Relaxed surfaces of Zr8O2N (P-3m1)

Miller indices refer to the conventional cell with roughly a = 6.8 Å, c = 5.1 Å. A slab's termination, or an adsorbate's site, needn't be the most stable one. Unless it was free, the lattice is the bulk crystal's, which may come from another functional.

A (20-21) slab (5 N, 10 O and 40 Zr atoms), relaxed in r2SCAN+rVV10:
55
Lattice="6.7937 0 0 3.3968 11.7132 0 0 0 27.4069" pbc="T T F"
O 3.397 11.067 7.737
Zr 6.794 4.464 8.319
Zr 5.091 10.167 8.522
Zr 8.496 10.167 8.522
Zr 3.397 4.349 8.571
N 6.794 8.68 8.614
Zr 3.397 1.096 8.934
Zr 6.794 1.145 8.899
Zr 5.325 7.051 9.002
Zr 8.262 7.051 9.002
O 3.397 6.306 9.322
O 6.794 3.178 9.854
Zr 1.838 2.995 10.841
Zr 4.955 2.995 10.841
Zr 6.794 8.954 10.907
Zr 3.397 8.998 11.011
N 3.397 1.408 11.125
Zr 5.166 11.608 11.298
Zr 8.422 11.608 11.298
Zr 3.397 5.676 11.437
Zr 6.794 5.865 11.512
O 3.397 11.012 12.248
O 6.794 7.843 12.668
Zr 3.397 1.576 13.327
Zr 6.794 1.552 13.421
Zr 4.991 7.352 13.63
Zr 8.597 7.352 13.63
N 3.397 5.803 13.703
Zr 1.803 4.253 13.777
Zr 4.991 4.253 13.777
Zr 6.794 10.053 13.986
Zr 3.397 10.029 14.08
O 6.794 3.762 14.739
O 3.397 0.594 15.159
Zr 6.794 5.741 15.895
Zr 3.397 5.93 15.97
Zr 5.025 11.711 16.109
Zr 8.562 11.711 16.109
N 3.397 10.197 16.282
Zr 3.397 2.608 16.396
Zr 6.794 2.652 16.5
Zr 4.955 8.61 16.566
Zr 8.632 8.61 16.566
O 6.794 8.428 17.553
O 3.397 5.299 18.085
Zr 1.469 4.555 18.405
Zr 5.325 4.555 18.405
Zr 3.397 10.509 18.473
Zr 6.794 10.461 18.508
N 6.794 2.925 18.793
Zr 3.397 7.257 18.836
Zr 1.702 1.439 18.885
Zr 5.091 1.439 18.885
Zr 6.794 7.141 19.088
O 3.397 0.538 19.67

A (10-10) slab (2 N, 4 O and 16 Zr atoms), relaxed in r2SCAN+rVV10:
22
Lattice="5.0642 0 0 0 6.7937 0 0 0 24.8059" pbc="T T F"
O 1.051 0 7.42
Zr 4.002 0 7.557
Zr 3.832 3.397 7.697
Zr 1.297 1.713 8.597
Zr 1.297 5.081 8.597
N 0.013 3.397 9.441
Zr 3.807 1.789 10.381
Zr 3.807 5.005 10.381
Zr 1.274 3.397 11.306
Zr 1.179 0 11.4
O 3.963 0 11.433
O 1.102 3.397 13.373
Zr 3.885 3.397 13.406
Zr 3.79 0 13.5
Zr 1.257 1.608 14.425
Zr 1.257 5.186 14.425
N 5.051 0 15.365
Zr 3.767 1.684 16.209
Zr 3.767 5.11 16.209
Zr 1.232 0 17.108
Zr 1.062 3.397 17.249
O 4.013 3.397 17.386

A (0001) slab (3 N, 6 O and 24 Zr atoms), relaxed in r2SCAN+rVV10:
33
Lattice="6.7937 0 0 -3.3968 5.8835 0 0 0 27.6614" pbc="T T F"
O 0 3.922 7.324
Zr 0 1.841 7.495
Zr -1.803 4.963 7.495
Zr 1.803 4.963 7.495
Zr 3.397 1.961 7.77
N 0 0 8.719
Zr 0 3.922 9.813
Zr 1.579 0.911 10.023
Zr 5.215 0.911 10.023
O 3.397 1.961 9.999
Zr 3.397 4.061 10.023
Zr 3.397 1.961 12.546
Zr 0 1.865 12.576
Zr -1.781 4.951 12.576
Zr 1.781 4.951 12.576
O 0 3.922 12.842
N 0 0 13.831
O 3.397 1.961 14.819
Zr 1.615 0.933 15.085
Zr 5.178 0.933 15.085
Zr 0 3.922 15.116
Zr 3.397 4.018 15.085
Zr 0 1.823 17.638
Zr -1.818 4.972 17.638
Zr 1.818 4.972 17.638
O 0 3.922 17.663
Zr 3.397 1.961 17.849
N 0 0 18.943
Zr 0 3.922 19.892
Zr 1.594 0.92 20.166
Zr 5.2 0.92 20.166
Zr 3.397 4.043 20.166
O 3.397 1.961 20.338

A (02-21) slab (10 N, 20 O and 80 Zr atoms), relaxed in r2SCAN+rVV10:
110
Lattice="12.1959 0 0 3.7844 13.0497 0 0 0 27.7186" pbc="T T F"
O 5.272 2.03 7.917
O 7.273 8.475 7.919
N 11.912 0.149 8.054
Zr 10.031 0.618 8.39
Zr 12.045 7.177 8.446
Zr 3.985 0.584 8.718
Zr 4.862 3.909 8.729
Zr 5.879 7.134 8.691
Zr 6.897 10.356 8.706
Zr 10.901 3.953 8.769
Zr 12.959 10.402 8.852
Zr 6.903 1.541 9.025
Zr 3.914 11.4 8.991
Zr 0.989 1.388 9.087
Zr 7.889 4.763 9.114
Zr 8.92 7.944 9.066
Zr 9.888 11.342 9.118
Zr 1.871 4.999 9.166
Zr 2.721 7.779 9.171
O 12.805 3.404 9.37
O 14.91 9.794 9.577
N 6 5.338 10.04
N 7.968 11.827 10.04
O 11.106 7.392 10.241
O 9.499 0.79 10.354
Zr 6.028 12.33 11.016
Zr 9.286 2.737 11.078
Zr 10.081 5.737 11.08
Zr 4.132 5.895 11.082
Zr 5.173 9.117 11.052
Zr 11.175 9.337 11.056
Zr 12.093 12.303 11.108
Zr 3.349 2.56 11.155
Zr 13.04 6.815 11.432
Zr 5.271 0.121 11.474
Zr 11.413 0.248 11.488
Zr 6.259 3.612 11.47
Zr 7.115 6.671 11.471
Zr 8.151 10.111 11.465
Zr 12.258 3.56 11.552
Zr 14.171 10.014 11.636
O 7.037 8.574 12.327
O 5.261 2.009 12.402
N 10.3 4.074 12.578
N 12.216 10.62 12.592
O 4.854 12.729 12.694
O 3.419 6.088 13.033
Zr 10.272 11.198 13.515
Zr 7.297 1.424 13.574
Zr 8.379 4.601 13.555
Zr 9.248 7.916 13.62
Zr 1.267 1.508 13.663
Zr 2.168 4.584 13.713
Zr 3.14 8.009 13.758
Zr 4.018 11.153 13.763
Zr 10.491 2.323 13.955
Zr 11.37 5.467 13.961
Zr 12.341 8.892 14.006
Zr 5.261 5.56 14.099
Zr 13.243 11.968 14.055
Zr 7.212 12.053 14.145
Zr 4.237 2.278 14.203
Zr 6.131 8.876 14.163
O 11.091 7.388 14.685
O 9.656 0.748 15.024
N 2.293 2.856 15.126
N 4.21 9.403 15.141
O 9.248 11.467 15.316
O 7.472 4.902 15.392
Zr 12.534 3.462 16.083
Zr 11.508 0.178 16.231
Zr 5.454 0.305 16.245
Zr 7.395 6.805 16.248
Zr 8.25 9.865 16.249
Zr 14.448 9.917 16.167
Zr 6.358 3.366 16.254
Zr 13.666 6.661 16.286
Zr 2.416 1.173 16.611
Zr 10.377 7.581 16.637
Zr 4.428 7.74 16.639
Zr 5.223 10.739 16.641
Zr 11.16 10.917 16.564
Zr 8.482 1.146 16.703
Zr 3.334 4.14 16.662
Zr 9.336 4.359 16.667
O 5.011 12.686 17.364
O 3.403 6.084 17.478
N 6.541 1.649 17.679
N 8.509 8.138 17.678
O 11.795 3.682 18.142
O 13.901 10.072 18.349
Zr 11.789 5.698 18.548
Zr 4.621 2.135 18.601
Zr 12.639 8.477 18.553
Zr 6.62 8.714 18.604
Zr 13.521 12.088 18.632
Zr 10.595 2.076 18.728
Zr 5.589 5.532 18.653
Zr 7.606 11.935 18.694
Zr 1.55 3.074 18.867
Zr 3.609 9.523 18.95
Zr 7.612 3.12 19.013
Zr 8.63 6.342 19.027
Zr 9.648 9.568 18.989
Zr 10.525 12.892 19
Zr 2.464 6.3 19.272
Zr 4.479 12.858 19.329
N 11.009 0.278 19.665
O 7.236 5.001 19.799
O 9.237 11.447 19.802

A (02-21) slab (5 N, 10 O and 40 Zr atoms), relaxed in r2SCAN+rVV10 with the first 18 atoms held:
55
Lattice="6.7937 0 0 -3.3968 11.7132 0 0 0 27.4505" pbc="T T F"
Zr 1.599 5.01 11.478
Zr 5.194 5.01 11.478
Zr 3.397 10.78 11.494
Zr 0 10.781 11.627
O 3.397 4.392 12.319
N 0 8.758 12.587
O 0 1.411 12.856
Zr 0 6.735 13.548
Zr 1.797 0.792 13.696
Zr 4.996 0.792 13.696
Zr 3.397 6.736 13.681
Zr 0 3.446 14.038
Zr -1.599 9.389 14.022
Zr 1.599 9.389 14.022
Zr 3.397 3.447 14.17
O 3.397 8.771 14.863
N 3.397 1.424 15.131
O 0 5.79 15.399
O 3.397 4.56 7.899
N 3.397 11.358 8.032
Zr 3.397 9.425 8.391
Zr 1.694 3.66 8.713
Zr 5.099 3.66 8.713
Zr 0 9.384 8.853
Zr 3.397 6.24 9.044
Zr 1.557 0.528 9.07
Zr 5.237 0.528 9.07
Zr 0 6.304 9.132
O 0 11.375 9.404
N 0 4.323 10.036
O 3.397 8.843 10.366
Zr 0 2.35 11.012
Zr 3.397 2.486 11.118
Zr -1.571 8.129 11.122
Zr 1.571 8.129 11.122
Zr 3.397 10.945 16.085
Zr 0 11.099 16.095
Zr 1.805 5.172 16.242
Zr 4.988 5.172 16.242
Zr 0 7.73 16.624
Zr 1.853 2.033 16.672
Zr 4.941 2.033 16.672
Zr 3.397 7.795 16.707
O 0 1.829 17.632
N 3.397 5.833 17.698
O 0 10.392 18.17
Zr -1.93 9.742 18.528
Zr 1.93 9.742 18.528
Zr 0 3.866 18.623
Zr 3.397 3.881 18.626
Zr 3.397 0.662 18.954
Zr -1.696 6.503 19.037
Zr 1.696 6.503 19.037
Zr 0 0.596 19.218
O 0 5.631 19.811

A (30-31) slab (6 N, 12 O and 48 Zr atoms), relaxed in r2SCAN+rVV10:
66
Lattice="6.7937 0 0 3.3968 16.292 0 0 0 26.9681" pbc="T T F"
O 6.794 0.145 7.679
Zr 6.794 1.968 8.595
Zr 5.106 15.61 8.615
Zr 8.481 15.61 8.615
Zr 3.397 2.031 8.677
N 6.794 14.137 8.858
O 6.794 4.757 9.406
Zr 6.794 9.912 9.353
Zr 5.32 12.569 9.449
Zr 8.268 12.569 9.449
Zr 3.397 9.866 9.646
O 3.397 11.952 10.016
Zr 6.794 6.703 10.291
Zr 1.7 4.044 10.4
Zr 5.093 4.044 10.4
Zr 3.397 6.754 10.41
N 3.397 2.579 10.738
Zr 6.794 14.643 11.137
Zr 3.397 14.755 11.122
Zr 1.848 1.035 11.226
Zr 4.945 1.035 11.226
O 6.794 9.35 11.301
O 6.794 0.705 12.14
Zr 1.866 8.857 12.086
Zr 4.928 8.857 12.086
Zr 6.794 11.609 12.053
Zr 3.397 11.591 12.206
N 3.397 7.277 12.582
Zr 6.794 2.896 12.918
Zr 3.397 3.161 12.9
Zr 1.735 5.841 12.898
Zr 5.059 5.841 12.898
O 6.794 13.647 12.937
Zr 3.397 0.175 14.05
O 6.794 5.716 14.031
Zr 5.059 13.522 14.07
Zr 8.528 13.522 14.07
Zr 3.397 16.202 14.068
N 3.397 12.086 14.386
O 3.397 2.366 14.828
Zr 3.397 7.772 14.763
Zr 6.794 7.754 14.916
Zr 4.928 10.506 14.882
Zr 8.659 10.506 14.882
Zr 1.548 2.035 15.743
Zr 5.245 2.035 15.743
O 6.794 10.013 15.667
Zr 3.397 4.608 15.846
Zr 6.794 4.72 15.831
N 6.794 0.491 16.23
Zr 3.397 12.609 16.558
Zr 5.093 15.318 16.568
Zr 8.494 15.318 16.568
Zr 6.794 12.66 16.678
O 3.397 7.41 16.952
Zr 3.397 9.497 17.322
Zr 1.474 6.794 17.519
Zr 5.32 6.794 17.519
Zr 6.794 9.451 17.615
O 6.794 14.606 17.562
N 6.794 5.226 18.11
Zr 6.794 1.04 18.291
Zr 3.397 1.103 18.373
Zr 1.688 3.753 18.353
Zr 5.106 3.753 18.353
O 3.397 2.926 19.289

A (03-31) slab (6 N, 12 O and 48 Zr atoms), relaxed in r2SCAN+rVV10 with the first 23 atoms held:
66
Lattice="6.7937 0 0 -3.3968 16.292 0 0 0 26.8066" pbc="T T F"
N 0 9.445 11.574
O 3.397 5.091 11.991
Zr 3.397 15.994 12.007
Zr -1.599 13.32 12.085
Zr 1.599 13.32 12.085
Zr 0 16.015 12.138
Zr 0 7.597 12.839
Zr -1.599 10.292 12.893
Zr 1.599 10.292 12.893
O 0 2.23 12.986
Zr 3.397 7.619 12.97
N 0 14.167 13.403
Zr 0 4.424 13.836
O 3.397 9.813 13.82
Zr 1.797 1.75 13.914
Zr 4.996 1.75 13.914
Zr 3.397 4.446 13.967
Zr 0 12.319 14.668
Zr -1.599 15.015 14.722
Zr 1.599 15.015 14.722
O 0 6.952 14.815
Zr 3.397 12.341 14.799
N 3.397 2.598 15.232
O 3.397 4.735 7.596
Zr 1.711 3.938 8.53
Zr 5.083 3.938 8.53
Zr 3.397 6.596 8.485
N 3.397 16.043 8.527
Zr 0 6.569 8.6
O 3.397 9.005 9.238
Zr 3.397 14.177 9.176
Zr 1.563 0.81 9.367
Zr 5.231 0.81 9.367
Zr 0 14.221 9.63
N 0 4.748 9.75
O 0 16.276 9.825
Zr 3.397 11.002 10.081
Zr 0 11.219 10.334
Zr -1.672 8.529 10.368
Zr 1.672 8.529 10.368
Zr 0 2.892 11.003
Zr 3.397 3.073 11.055
Zr 1.572 5.588 11.128
Zr 5.222 5.588 11.128
O 3.397 13.982 11.218
O 3.397 14.494 15.637
Zr 1.811 6.46 15.703
Zr 4.983 6.46 15.703
Zr 0 9.031 15.771
Zr 3.397 9.147 15.796
Zr 3.397 0.803 16.455
Zr 1.704 3.473 16.458
Zr 5.089 3.473 16.458
Zr 0 0.874 16.632
O 0 11.882 16.834
N 3.397 7.308 17.061
Zr -1.919 11.297 17.347
Zr 1.919 11.297 17.347
Zr 0 13.97 17.25
O 0 2.901 17.508
Zr 3.397 13.922 17.572
Zr 3.397 5.494 18.215
Zr 1.7 8.138 18.298
Zr 5.093 8.138 18.298
Zr 0 5.506 18.351
O 0 7.363 19.226

A (21-31) slab (6 N, 12 O and 48 Zr atoms), relaxed in r2SCAN+rVV10:
66
Lattice="8.4735 0 0 3.3298 11.7325 0 0 0 26.9312" pbc="T T F"
Zr 4.896 3.974 7.787
Zr 6.898 10.001 7.896
O 9.889 7.467 8.313
Zr 3.361 1.355 8.356
N 2.891 3.549 8.395
Zr 5.178 7.052 8.384
O 8.221 11.633 8.436
Zr 4.138 11.568 8.495
Zr 2.341 5.674 8.757
Zr 0.95 2.823 9.231
Zr 2.637 8.789 9.34
Zr 6.251 1.628 9.399
Zr 8.109 7.587 9.407
Zr 6.535 4.785 10.214
O 7.654 3.025 10.292
N 6.104 6.989 10.336
Zr 8.433 10.613 10.334
O 4.196 10.72 10.344
Zr 5.634 9.191 10.548
Zr 3.668 3.446 10.577
Zr 2.248 0.663 11.224
Zr 4.055 6.537 11.209
Zr 9.686 5.28 11.682
Zr 11.142 11.027 11.74
O 3.602 2.214 12.221
Zr 9.632 8.385 12.182
Zr 7.939 2.396 12.289
Zr 6.917 6.915 12.386
N 9.101 10.531 12.503
Zr 5.181 0.937 12.655
O 2.601 6.928 12.688
Zr 5.386 4.264 13.304
Zr 7.098 10 13.257
Zr 3.997 8.594 13.627
Zr 2.285 2.858 13.674
O 6.782 5.93 14.243
Zr 0.872 0.188 14.277
N 8.755 2.326 14.429
Zr 2.466 5.942 14.546
Zr 9.917 10.461 14.643
Zr 8.224 4.472 14.749
O 5.781 10.644 14.71
Zr 6.715 1.83 15.191
Zr 8.171 7.577 15.249
Zr 3.805 0.461 15.707
Zr 5.328 6.32 15.723
Zr 3.749 3.667 16.384
Zr 5.715 9.411 16.354
O 5.187 2.138 16.587
Zr 0.95 2.244 16.597
N 3.279 5.868 16.596
O 10.203 9.832 16.639
Zr 2.848 8.072 16.717
Zr 9.747 5.27 17.524
Zr 11.605 11.229 17.533
Zr 6.746 4.068 17.591
Zr 8.433 10.034 17.7
Zr 7.042 7.183 18.174
Zr 5.245 1.29 18.436
O 1.162 1.224 18.495
Zr 4.205 5.806 18.548
N 6.492 9.308 18.536
O 7.967 5.39 18.618
Zr 6.022 11.502 18.575
Zr 2.485 2.856 19.035
Zr 4.487 8.883 19.144

A (31-40) slab (7 N, 14 O and 56 Zr atoms), relaxed in r2SCAN+rVV10 with the first 33 atoms held:
77
Lattice="5.0642 0 0 0 24.495 0 0 0 28.3765" pbc="T T F"
Zr 1.267 10.254 12.044
Zr 1.199 22.611 12.013
O 3.91 22.611 12.013
Zr 3.798 3.215 12.205
Zr 3.798 15.517 12.395
N 0 8.479 12.556
Zr 1.267 1.441 12.718
Zr 1.267 13.743 12.908
Zr 3.798 6.705 13.069
O 1.154 18.842 13.1
Zr 3.865 18.842 13.1
Zr 1.199 4.711 13.644
O 3.91 4.711 13.644
Zr 1.267 16.848 13.676
Zr 3.798 9.81 13.837
Zr 3.798 22.112 14.027
N 0 15.074 14.188
Zr 1.267 8.035 14.349
Zr 1.267 20.338 14.539
O 1.154 0.942 14.732
Zr 3.865 0.942 14.732
Zr 3.798 13.299 14.7
Zr 1.199 11.305 15.276
O 3.91 11.305 15.276
Zr 1.267 23.443 15.308
Zr 3.798 16.405 15.469
Zr 3.798 4.212 15.659
N 0 21.669 15.82
Zr 1.267 14.63 15.981
Zr 1.267 2.438 16.171
Zr 3.798 19.894 16.332
O 1.154 7.537 16.364
Zr 3.865 7.537 16.364
Zr 3.821 20.358 7.651
O 1.041 23.566 8.149
Zr 1.264 18.407 8.2
Zr 3.977 23.415 8.244
Zr 1.29 21.618 8.904
Zr 3.829 2.391 9.221
N 0.01 19.778 9.305
Zr 1.28 0.46 9.664
O 1.037 5.666 9.758
Zr 3.992 5.587 9.864
Zr 3.803 17.991 9.944
O 4.069 15.952 10.357
Zr 1.118 16.137 10.388
Zr 1.29 3.72 10.493
Zr 3.803 21.093 10.638
Zr 3.809 8.902 10.845
N 0.005 1.887 10.899
Zr 1.276 19.317 11.118
Zr 1.278 7.031 11.317
Zr 3.8 0.099 11.388
O 0.997 12.249 11.417
Zr 3.963 12.174 11.591
Zr 1.101 17.974 16.785
Zr 1.264 5.554 16.989
O 4.068 17.899 16.96
Zr 3.786 23.117 17.06
Zr 3.788 10.83 17.258
N 5.059 3.766 17.478
Zr 1.255 21.246 17.532
Zr 1.261 9.055 17.739
Zr 3.774 1.933 17.884
Zr 3.946 14.01 17.988
O 0.995 14.196 18.02
Zr 1.262 12.157 18.433
Zr 1.072 0.065 18.513
O 4.028 24.481 18.619
Zr 3.784 5.193 18.712
N 5.055 10.37 19.071
Zr 1.236 3.262 19.155
Zr 3.774 8.529 19.473
Zr 1.087 6.732 20.132
O 4.023 6.582 20.228
Zr 3.8 11.741 20.176
Zr 1.243 9.79 20.726

A (10-11) slab (3 N, 6 O and 24 Zr atoms), relaxed in r2SCAN+rVV10 with the first 11 atoms held:
33
Lattice="6.7937 0 0 3.3968 7.7628 0 0 0 25.269" pbc="T T F"
Zr 6.794 2.852 11.338
Zr 3.397 2.722 11.362
Zr 3.397 5.903 11.876
Zr 6.794 6.034 11.853
O 6.794 4.388 13.122
Zr 1.797 0.622 13.169
Zr 4.996 0.622 13.169
N 3.397 2.148 13.526
Zr 1.797 3.674 13.884
Zr 4.996 3.674 13.884
O 3.397 7.672 13.931
Zr 6.794 6.853 7.605
Zr 3.397 7.086 7.677
Zr 6.794 2.638 7.956
Zr 3.397 2.345 8.232
O 6.794 0.905 9.079
Zr 5.24 4.903 9.35
Zr 8.348 4.903 9.35
O 3.397 3.939 9.593
N 6.794 6.513 9.722
Zr 1.829 0.323 9.97
Zr 4.964 0.323 9.97
Zr 3.397 6.043 15.164
Zr 6.794 6.071 15.234
Zr 3.397 1.576 15.724
Zr 6.794 1.465 15.894
O 6.794 7.612 16.928
Zr 5.086 4.019 16.971
Zr 8.501 4.019 16.971
O 6.794 2.965 17.409
N 3.397 5.473 17.447
Zr 4.924 7.03 17.534
Zr 8.664 7.03 17.534

A (11-22) slab (6 N, 12 O and 48 Zr atoms), relaxed in r2SCAN+rVV10:
66
Lattice="8.4735 0 0 0 11.767 0 0 0 27.2883" pbc="T T F"
Zr 0.269 7.838 7.584
O 5.067 1.996 7.807
Zr 4.735 4.012 7.824
O 1.998 7.889 8.528
Zr 7.583 5.055 8.574
Zr 7.949 10.654 8.561
Zr 3.494 0.927 8.651
N 5.602 5.87 8.664
Zr 3.546 6.624 9.061
Zr 6.345 1.952 9.492
Zr 6.422 7.768 9.555
Zr 2.209 9.729 9.581
Zr 2.332 3.858 9.791
O 6.706 9.82 9.905
Zr 0.933 0.81 10.521
N 2.971 11.678 10.514
Zr 5.3 4.743 10.636
Zr 0.828 6.889 10.591
Zr 5.073 10.865 10.595
Zr 8.129 4.027 11.53
Zr 3.809 1.765 11.566
O 3.786 3.844 11.721
Zr 8.023 9.776 11.663
O 8.174 1.954 11.785
Zr 3.774 7.919 11.788
Zr 2.486 10.853 12.517
Zr 2.378 5.085 12.642
N 0.296 5.892 12.575
Zr 6.74 6.791 12.573
Zr 6.607 0.991 12.744
Zr 1.177 2.008 13.533
O 0.995 9.809 13.552
Zr 5.355 9.937 13.632
Zr 1.001 7.714 13.657
O 5.361 7.842 13.736
Zr 5.179 3.875 13.756
Zr 8.223 4.892 14.544
Zr 3.978 0.798 14.646
Zr 8.09 10.859 14.716
N 6.061 11.758 14.713
Zr 3.87 6.797 14.772
O 6.656 3.93 15.504
Zr 2.583 9.731 15.501
O 2.571 2.039 15.567
Zr 6.807 7.874 15.625
Zr 2.548 4.118 15.722
Zr 6.701 1.857 15.758
Zr 1.056 1.14 16.652
Zr 1.283 6.786 16.694
Zr 5.528 10.761 16.697
Zr 5.424 5.074 16.767
N 3.385 5.972 16.774
O 8.123 7.83 17.383
Zr 4.025 2.025 17.498
Zr 4.147 7.922 17.707
Zr 8.408 9.883 17.733
Zr 0.012 3.931 17.796
Zr 2.811 11.027 18.227
N 0.755 0.014 18.625
Zr 2.862 4.957 18.637
Zr 7.247 0.828 18.714
Zr 6.881 6.997 18.727
O 4.359 9.761 18.761
Zr 1.622 1.872 19.465
O 1.289 3.887 19.481
Zr 6.087 9.812 19.704

A (11-20) slab (3 N, 6 O and 24 Zr atoms), relaxed in r2SCAN+rVV10:
33
Lattice="5.0642 0 0 0 11.767 0 0 0 24.9927" pbc="T T F"
Zr 3.796 1.006 7.679
Zr 1.268 10.761 7.679
O 0.993 3.958 9.039
O 4.071 7.809 9.039
N 0 0 9.119
Zr 3.92 3.756 9.125
Zr 1.144 8.011 9.125
Zr 1.256 1.882 9.217
Zr 3.809 9.885 9.217
Zr 3.78 0.917 10.744
Zr 1.284 10.85 10.744
Zr 1.235 4.879 10.89
Zr 3.829 6.888 10.89
Zr 1.129 2.002 12.496
O 4.013 1.989 12.496
Zr 3.761 4.067 12.496
N 0 5.884 12.496
Zr 1.303 7.7 12.496
O 1.051 9.778 12.496
Zr 3.935 9.765 12.496
Zr 1.235 4.879 14.103
Zr 3.829 6.888 14.103
Zr 3.78 0.917 14.249
Zr 1.284 10.85 14.249
Zr 1.256 1.882 15.776
Zr 3.809 9.885 15.776
N 0 0 15.874
Zr 3.92 3.756 15.868
Zr 1.144 8.011 15.868
O 0.993 3.958 15.954
O 4.071 7.809 15.954
Zr 3.796 1.006 17.314
Zr 1.268 10.761 17.314
